Relaxed structures from a DFT study of SiHCl adsorbed on Si-terminated TaSi2(10-12)

They can include metastable forms and reference structures, such as a clean host or a free molecule. Learned potentials proposed many of the starting structures, and made any amorphous part.

A slab (ClHSi61Ta27), relaxed in rev-vdW-DF2 with the first 45 atoms held:
90
Lattice="14.3049 0 0 -4.6427 10.6756 0 0 0 25" pbc="T T F"
Si 10.787 1.638 6
Si 6.519 2.264 6.038
Si -0.298 5.197 6
Si 9.74 5.822 6.038
Si 2.923 8.755 6
Si -1.344 9.381 6.038
Si 13.721 0.529 6.488
Si 2.636 4.087 6.488
Si 5.857 7.646 6.488
Ta 8.317 0.564 6.88
Si 4.068 1.101 6.86
Ta 11.538 4.123 6.88
Si 7.289 4.66 6.86
Ta 0.454 7.681 6.88
Si 10.509 8.218 6.86
Ta 0.257 3.004 7.31
Ta 3.478 6.563 7.31
Ta 6.698 10.121 7.31
Ta 1.67 0.107 7.74
Ta 4.891 3.665 7.74
Ta 8.112 7.224 7.74
Si 9.069 3.049 7.759
Si -2.015 6.607 7.759
Si 1.205 10.166 7.759
Si 12.182 1.921 8.132
Si 1.098 5.48 8.132
Si 4.319 9.038 8.132
Si 6.761 2.045 8.581
Si 2.493 2.671 8.62
Si 9.981 5.604 8.581
Si 5.714 6.229 8.62
Si -1.103 9.162 8.581
Si 8.935 9.788 8.62
Si 9.695 0.936 9.069
Si -1.389 4.494 9.069
Si 1.831 8.053 9.069
Si 0.042 1.508 9.442
Si 3.263 5.067 9.442
Si 6.483 8.625 9.442
Ta 4.291 0.971 9.461
Ta 7.512 4.53 9.461
Ta 10.733 8.088 9.461
Ta 10.536 3.411 9.891
Ta -0.548 6.97 9.891
Ta 2.672 10.528 9.891
Ta 11.949 0.516 10.297
Si 5.052 3.443 10.309
Ta 0.862 4.076 10.303
Si 8.267 7.001 10.309
Ta 4.087 7.629 10.305
Si -2.82 10.557 10.31
Si 8.176 2.337 10.689
Si 11.388 5.887 10.694
Si 0.306 9.435 10.735
Si 2.706 2.465 11.224
Si 12.778 3.073 11.167
Si 1.698 6.64 11.165
Si 9.139 9.577 11.239
Si 4.919 10.189 11.156
Si 5.927 6.02 11.254
Si 5.636 1.362 11.735
Si 8.86 4.925 11.717
Si -2.21 8.48 11.691
Ta 0.284 1.404 12.018
Ta 3.514 4.972 12.028
Ta 6.733 8.524 12.023
Si 10.41 1.919 12.197
Si -0.662 5.446 12.186
Si 2.541 9.033 12.185
Ta 3.29 0.251 12.449
Ta 6.54 3.792 12.393
Ta 9.762 7.358 12.391
Ta 7.944 0.932 12.813
Ta 11.125 4.447 12.828
Si 12.213 0.256 12.941
Si 1.143 3.778 12.949
Si 4.358 7.404 12.949
Ta 0.047 8.001 12.909
Si 4.113 2.712 13.232
Si -3.728 9.795 13.248
Si 7.351 6.229 13.253
Si -2.266 6.777 13.524
Si 12.742 2.62 13.573
Si 8.866 3.312 13.611
Si 1.694 6.16 13.554
Si 4.948 9.8 13.56
Si 1.171 10.481 13.681
Si -0.86 9.843 14.669
H -0.397 8.284 14.755
Cl -1.203 9.995 16.699

A slab (ClHSi61Ta27), relaxed in rev-vdW-DF2 with the first 45 atoms held:
90
Lattice="14.3049 0 0 -4.6427 10.6756 0 0 0 25" pbc="T T F"
Si 10.787 1.638 6
Si 6.519 2.264 6.038
Si -0.298 5.197 6
Si 9.74 5.822 6.038
Si 2.923 8.755 6
Si -1.344 9.381 6.038
Si 13.721 0.529 6.488
Si 2.636 4.087 6.488
Si 5.857 7.646 6.488
Ta 8.317 0.564 6.88
Si 4.068 1.101 6.86
Ta 11.538 4.123 6.88
Si 7.289 4.66 6.86
Ta 0.454 7.681 6.88
Si 10.509 8.218 6.86
Ta 0.257 3.004 7.31
Ta 3.478 6.563 7.31
Ta 6.698 10.121 7.31
Ta 1.67 0.107 7.74
Ta 4.891 3.665 7.74
Ta 8.112 7.224 7.74
Si 9.069 3.049 7.759
Si -2.015 6.607 7.759
Si 1.205 10.166 7.759
Si 12.182 1.921 8.132
Si 1.098 5.48 8.132
Si 4.319 9.038 8.132
Si 6.761 2.045 8.581
Si 2.493 2.671 8.62
Si 9.981 5.604 8.581
Si 5.714 6.229 8.62
Si -1.103 9.162 8.581
Si 8.935 9.788 8.62
Si 9.695 0.936 9.069
Si -1.389 4.494 9.069
Si 1.831 8.053 9.069
Si 0.042 1.508 9.442
Si 3.263 5.067 9.442
Si 6.483 8.625 9.442
Ta 4.291 0.971 9.461
Ta 7.512 4.53 9.461
Ta 10.733 8.088 9.461
Ta 10.536 3.411 9.891
Ta -0.548 6.97 9.891
Ta 2.672 10.528 9.891
Ta 11.946 0.527 10.303
Si 5.045 3.448 10.31
Ta 0.866 4.07 10.299
Si 8.258 6.999 10.305
Ta 4.083 7.637 10.305
Si -2.809 10.569 10.323
Si 8.174 2.333 10.693
Si 11.396 5.875 10.697
Si 0.314 9.442 10.728
Si 12.775 3.083 11.176
Si 1.699 6.63 11.158
Si 9.127 9.575 11.214
Si 4.914 10.195 11.161
Si 2.704 2.457 11.262
Si 5.919 6.021 11.256
Si -2.186 8.454 11.64
Si 5.654 1.37 11.686
Si 8.868 4.928 11.718
Ta 0.28 1.41 12.019
Ta 3.507 4.958 12.032
Ta 6.73 8.529 12.022
Si 10.396 1.93 12.207
Si -0.67 5.486 12.223
Si 2.535 9.047 12.213
Ta 6.545 3.795 12.385
Ta 9.75 7.371 12.371
Ta 3.31 0.215 12.474
Ta 7.922 0.921 12.831
Ta 11.132 4.475 12.846
Si 1.113 3.799 12.946
Si 4.35 7.405 12.94
Ta 0.086 8.033 12.914
Si 12.184 0.271 12.951
Si 4.158 2.675 13.243
Si 7.355 6.23 13.242
Si -3.72 9.837 13.22
Si 12.736 2.628 13.584
Si 8.864 3.32 13.624
Si 1.714 6.164 13.56
Si -2.327 6.863 13.603
Si 4.927 9.79 13.57
Si 1.039 10.555 13.638
Si -1.618 9.126 14.503
H 0.024 8.501 14.731
Cl -1.753 9.455 16.549

A slab (ClHSi61Ta27), relaxed in rev-vdW-DF2 with the first 45 atoms held:
90
Lattice="14.3049 0 0 -4.6427 10.6756 0 0 0 25" pbc="T T F"
Si 10.787 1.638 6
Si 6.519 2.264 6.038
Si -0.298 5.197 6
Si 9.74 5.822 6.038
Si 2.923 8.755 6
Si -1.344 9.381 6.038
Si 13.721 0.529 6.488
Si 2.636 4.087 6.488
Si 5.857 7.646 6.488
Ta 8.317 0.564 6.88
Si 4.068 1.101 6.86
Ta 11.538 4.123 6.88
Si 7.289 4.66 6.86
Ta 0.454 7.681 6.88
Si 10.509 8.218 6.86
Ta 0.257 3.004 7.31
Ta 3.478 6.563 7.31
Ta 6.698 10.121 7.31
Ta 1.67 0.107 7.74
Ta 4.891 3.665 7.74
Ta 8.112 7.224 7.74
Si 9.069 3.049 7.759
Si -2.015 6.607 7.759
Si 1.205 10.166 7.759
Si 12.182 1.921 8.132
Si 1.098 5.48 8.132
Si 4.319 9.038 8.132
Si 6.761 2.045 8.581
Si 2.493 2.671 8.62
Si 9.981 5.604 8.581
Si 5.714 6.229 8.62
Si -1.103 9.162 8.581
Si 8.935 9.788 8.62
Si 9.695 0.936 9.069
Si -1.389 4.494 9.069
Si 1.831 8.053 9.069
Si 0.042 1.508 9.442
Si 3.263 5.067 9.442
Si 6.483 8.625 9.442
Ta 4.291 0.971 9.461
Ta 7.512 4.53 9.461
Ta 10.733 8.088 9.461
Ta 10.536 3.411 9.891
Ta -0.548 6.97 9.891
Ta 2.672 10.528 9.891
Ta 11.946 0.518 10.298
Si 5.049 3.438 10.317
Ta 0.865 4.069 10.302
Si 8.256 6.995 10.303
Ta 4.084 7.631 10.304
Si -2.816 10.574 10.319
Si 8.178 2.326 10.693
Si 11.4 5.878 10.697
Si 0.311 9.443 10.717
Si 2.687 2.438 11.241
Si 12.775 3.069 11.171
Si 1.696 6.631 11.163
Si 9.136 9.567 11.21
Si 4.919 10.195 11.162
Si 5.921 6.012 11.26
Si -2.215 8.472 11.644
Si 5.657 1.332 11.738
Si 8.869 4.916 11.714
Ta 0.282 1.407 12.03
Ta 3.497 4.974 12.027
Ta 6.735 8.521 12.019
Si 10.403 1.919 12.204
Si -0.657 5.469 12.218
Si 2.554 9.017 12.162
Ta 6.556 3.78 12.393
Ta 9.749 7.356 12.359
Ta 3.328 0.222 12.47
Ta 7.934 0.912 12.833
Ta 11.129 4.454 12.841
Si 12.196 0.26 12.946
Si 4.356 7.395 12.95
Ta 0.029 8.045 12.873
Si 1.126 3.801 12.961
Si 4.175 2.737 13.174
Si 7.373 6.23 13.242
Si -3.774 9.81 13.266
Si 12.748 2.627 13.581
Si 8.88 3.312 13.624
Si 1.657 6.189 13.575
Si -2.27 6.825 13.551
Si 4.94 9.776 13.569
Si 1.144 10.363 13.645
H 3.262 0.337 14.349
Si -1.699 9.29 14.479
Cl -1.675 9.411 16.551

A slab (ClHSi61Ta27), relaxed in rev-vdW-DF2 with the first 45 atoms held:
90
Lattice="14.3049 0 0 -4.6427 10.6756 0 0 0 25" pbc="T T F"
Si 10.787 1.638 6
Si 6.519 2.264 6.038
Si -0.298 5.197 6
Si 9.74 5.822 6.038
Si 2.923 8.755 6
Si -1.344 9.381 6.038
Si 13.721 0.529 6.488
Si 2.636 4.087 6.488
Si 5.857 7.646 6.488
Ta 8.317 0.564 6.88
Si 4.068 1.101 6.86
Ta 11.538 4.123 6.88
Si 7.289 4.66 6.86
Ta 0.454 7.681 6.88
Si 10.509 8.218 6.86
Ta 0.257 3.004 7.31
Ta 3.478 6.563 7.31
Ta 6.698 10.121 7.31
Ta 1.67 0.107 7.74
Ta 4.891 3.665 7.74
Ta 8.112 7.224 7.74
Si 9.069 3.049 7.759
Si -2.015 6.607 7.759
Si 1.205 10.166 7.759
Si 12.182 1.921 8.132
Si 1.098 5.48 8.132
Si 4.319 9.038 8.132
Si 6.761 2.045 8.581
Si 2.493 2.671 8.62
Si 9.981 5.604 8.581
Si 5.714 6.229 8.62
Si -1.103 9.162 8.581
Si 8.935 9.788 8.62
Si 9.695 0.936 9.069
Si -1.389 4.494 9.069
Si 1.831 8.053 9.069
Si 0.042 1.508 9.442
Si 3.263 5.067 9.442
Si 6.483 8.625 9.442
Ta 4.291 0.971 9.461
Ta 7.512 4.53 9.461
Ta 10.733 8.088 9.461
Ta 10.536 3.411 9.891
Ta -0.548 6.97 9.891
Ta 2.672 10.528 9.891
Ta 11.958 0.51 10.332
Si 5.042 3.44 10.31
Ta 0.864 4.066 10.299
Si 8.263 7.004 10.326
Ta 4.072 7.626 10.289
Si -2.804 10.568 10.313
Si 8.18 2.326 10.698
Si 11.4 5.882 10.7
Si 0.31 9.442 10.698
Si 12.76 3.087 11.183
Si 5.915 6.006 11.213
Si 1.69 6.632 11.166
Si 9.211 9.582 11.185
Si 4.918 10.195 11.174
Si 2.71 2.459 11.266
Si 5.646 1.357 11.713
Si 8.859 4.92 11.735
Si -2.235 8.456 11.755
Ta 0.286 1.442 12.002
Ta 3.505 4.965 12.023
Ta 6.747 8.519 12.074
Si 10.379 1.923 12.199
Si -0.677 5.481 12.195
Si 2.538 9.037 12.193
Ta 3.327 0.224 12.403
Ta 6.531 3.777 12.383
Ta 9.735 7.34 12.445
Ta 7.91 0.903 12.835
Ta 11.136 4.46 12.835
Ta 0.041 8.027 12.838
Si 1.117 3.835 12.943
Si 4.356 7.374 12.927
Si 12.229 0.366 12.971
Si 4.151 2.659 13.254
Si 7.233 6.179 13.262
Si -3.721 9.905 13.258
Si 12.785 2.675 13.613
Si 8.869 3.289 13.619
Si 1.677 6.202 13.568
Si -2.191 6.822 13.63
Si 4.885 9.75 13.588
Si 1.009 10.418 13.61
Si 8.503 8.911 14.063
H 9.235 7.287 14.261
Cl 8.024 8.97 16.084

A slab (ClHSi61Ta27), relaxed in rev-vdW-DF2 with the first 45 atoms held:
90
Lattice="14.3049 0 0 -4.6427 10.6756 0 0 0 25" pbc="T T F"
Si 10.787 1.638 6
Si 6.519 2.264 6.038
Si -0.298 5.197 6
Si 9.74 5.822 6.038
Si 2.923 8.755 6
Si -1.344 9.381 6.038
Si 13.721 0.529 6.488
Si 2.636 4.087 6.488
Si 5.857 7.646 6.488
Ta 8.317 0.564 6.88
Si 4.068 1.101 6.86
Ta 11.538 4.123 6.88
Si 7.289 4.66 6.86
Ta 0.454 7.681 6.88
Si 10.509 8.218 6.86
Ta 0.257 3.004 7.31
Ta 3.478 6.563 7.31
Ta 6.698 10.121 7.31
Ta 1.67 0.107 7.74
Ta 4.891 3.665 7.74
Ta 8.112 7.224 7.74
Si 9.069 3.049 7.759
Si -2.015 6.607 7.759
Si 1.205 10.166 7.759
Si 12.182 1.921 8.132
Si 1.098 5.48 8.132
Si 4.319 9.038 8.132
Si 6.761 2.045 8.581
Si 2.493 2.671 8.62
Si 9.981 5.604 8.581
Si 5.714 6.229 8.62
Si -1.103 9.162 8.581
Si 8.935 9.788 8.62
Si 9.695 0.936 9.069
Si -1.389 4.494 9.069
Si 1.831 8.053 9.069
Si 0.042 1.508 9.442
Si 3.263 5.067 9.442
Si 6.483 8.625 9.442
Ta 4.291 0.971 9.461
Ta 7.512 4.53 9.461
Ta 10.733 8.088 9.461
Ta 10.536 3.411 9.891
Ta -0.548 6.97 9.891
Ta 2.672 10.528 9.891
Ta 11.949 0.512 10.298
Si 5.045 3.447 10.324
Ta 0.864 4.075 10.303
Si 8.272 7.01 10.312
Ta 4.094 7.626 10.297
Si -2.818 10.563 10.312
Si 8.186 2.325 10.694
Si 11.394 5.88 10.699
Si 0.314 9.442 10.694
Si 2.699 2.454 11.242
Si 12.776 3.084 11.172
Si 1.686 6.644 11.171
Si 4.904 10.201 11.17
Si 5.934 6.003 11.313
Si 9.145 9.578 11.258
Si 5.644 1.356 11.711
Si -2.213 8.485 11.714
Si 8.826 4.926 11.779
Ta 0.287 1.413 12.024
Ta 3.491 4.975 12.018
Ta 6.718 8.547 12.016
Si 10.42 1.913 12.184
Si -0.679 5.482 12.207
Si 2.528 9.037 12.194
Ta 3.327 0.232 12.39
Ta 9.781 7.35 12.388
Ta 6.544 3.745 12.45
Ta 7.914 0.906 12.834
Ta 11.122 4.473 12.848
Ta 0.048 8.039 12.839
Si 12.218 0.265 12.943
Si 1.131 3.834 12.949
Si 4.316 7.389 12.939
Si 4.119 2.672 13.249
Si -3.718 9.786 13.248
Si 7.406 6.391 13.315
Si 12.767 2.651 13.574
Si 8.909 3.241 13.619
Si 1.692 6.221 13.579
Si -2.208 6.874 13.61
Si 4.893 9.753 13.58
Si 1.011 10.429 13.622
Si 6.552 4.767 14.856
Cl 4.865 5.471 15.913
H 7.558 4.614 15.953

A slab (ClHSi61Ta27), relaxed in rev-vdW-DF2 with the first 45 atoms held:
90
Lattice="14.3049 0 0 -4.6427 10.6756 0 0 0 25" pbc="T T F"
Si 10.787 1.638 6
Si 6.519 2.264 6.038
Si -0.298 5.197 6
Si 9.74 5.822 6.038
Si 2.923 8.755 6
Si -1.344 9.381 6.038
Si 13.721 0.529 6.488
Si 2.636 4.087 6.488
Si 5.857 7.646 6.488
Ta 8.317 0.564 6.88
Si 4.068 1.101 6.86
Ta 11.538 4.123 6.88
Si 7.289 4.66 6.86
Ta 0.454 7.681 6.88
Si 10.509 8.218 6.86
Ta 0.257 3.004 7.31
Ta 3.478 6.563 7.31
Ta 6.698 10.121 7.31
Ta 1.67 0.107 7.74
Ta 4.891 3.665 7.74
Ta 8.112 7.224 7.74
Si 9.069 3.049 7.759
Si -2.015 6.607 7.759
Si 1.205 10.166 7.759
Si 12.182 1.921 8.132
Si 1.098 5.48 8.132
Si 4.319 9.038 8.132
Si 6.761 2.045 8.581
Si 2.493 2.671 8.62
Si 9.981 5.604 8.581
Si 5.714 6.229 8.62
Si -1.103 9.162 8.581
Si 8.935 9.788 8.62
Si 9.695 0.936 9.069
Si -1.389 4.494 9.069
Si 1.831 8.053 9.069
Si 0.042 1.508 9.442
Si 3.263 5.067 9.442
Si 6.483 8.625 9.442
Ta 4.291 0.971 9.461
Ta 7.512 4.53 9.461
Ta 10.733 8.088 9.461
Ta 10.536 3.411 9.891
Ta -0.548 6.97 9.891
Ta 2.672 10.528 9.891
Ta 11.948 0.508 10.299
Si 5.043 3.445 10.325
Ta 0.851 4.066 10.289
Si 8.281 7.01 10.312
Ta 4.095 7.627 10.331
Si -2.821 10.558 10.31
Si 8.179 2.323 10.699
Si 11.394 5.883 10.698
Si 0.317 9.443 10.697
Si 2.695 2.447 11.212
Si 12.773 3.072 11.165
Si 5.991 6.024 11.183
Si 1.698 6.636 11.173
Si 4.897 10.204 11.182
Si 9.151 9.576 11.266
Si 5.637 1.362 11.737
Si -2.217 8.474 11.712
Si 8.85 4.897 11.754
Ta 0.285 1.407 12.023
Ta 6.727 8.559 12.003
Ta 3.527 4.961 12.076
Si 10.407 1.922 12.195
Si -0.683 5.478 12.193
Si 2.516 9.041 12.199
Ta 3.311 0.218 12.383
Ta 6.518 3.782 12.442
Ta 9.768 7.341 12.402
Ta 7.915 0.902 12.835
Ta 11.126 4.468 12.838
Ta 0.047 8.019 12.836
Si 12.201 0.278 12.942
Si 1.136 3.819 12.926
Si 4.363 7.48 12.97
Si 4.009 2.621 13.262
Si 7.361 6.346 13.257
Si -3.709 9.776 13.253
Si 12.764 2.647 13.568
Si 8.892 3.264 13.63
Si 1.668 6.194 13.588
Si -2.213 6.861 13.61
Si 4.918 9.789 13.612
Si 1.006 10.405 13.62
Si 5.283 5.345 14.062
H 6.029 3.729 14.26
Cl 4.807 5.415 16.082
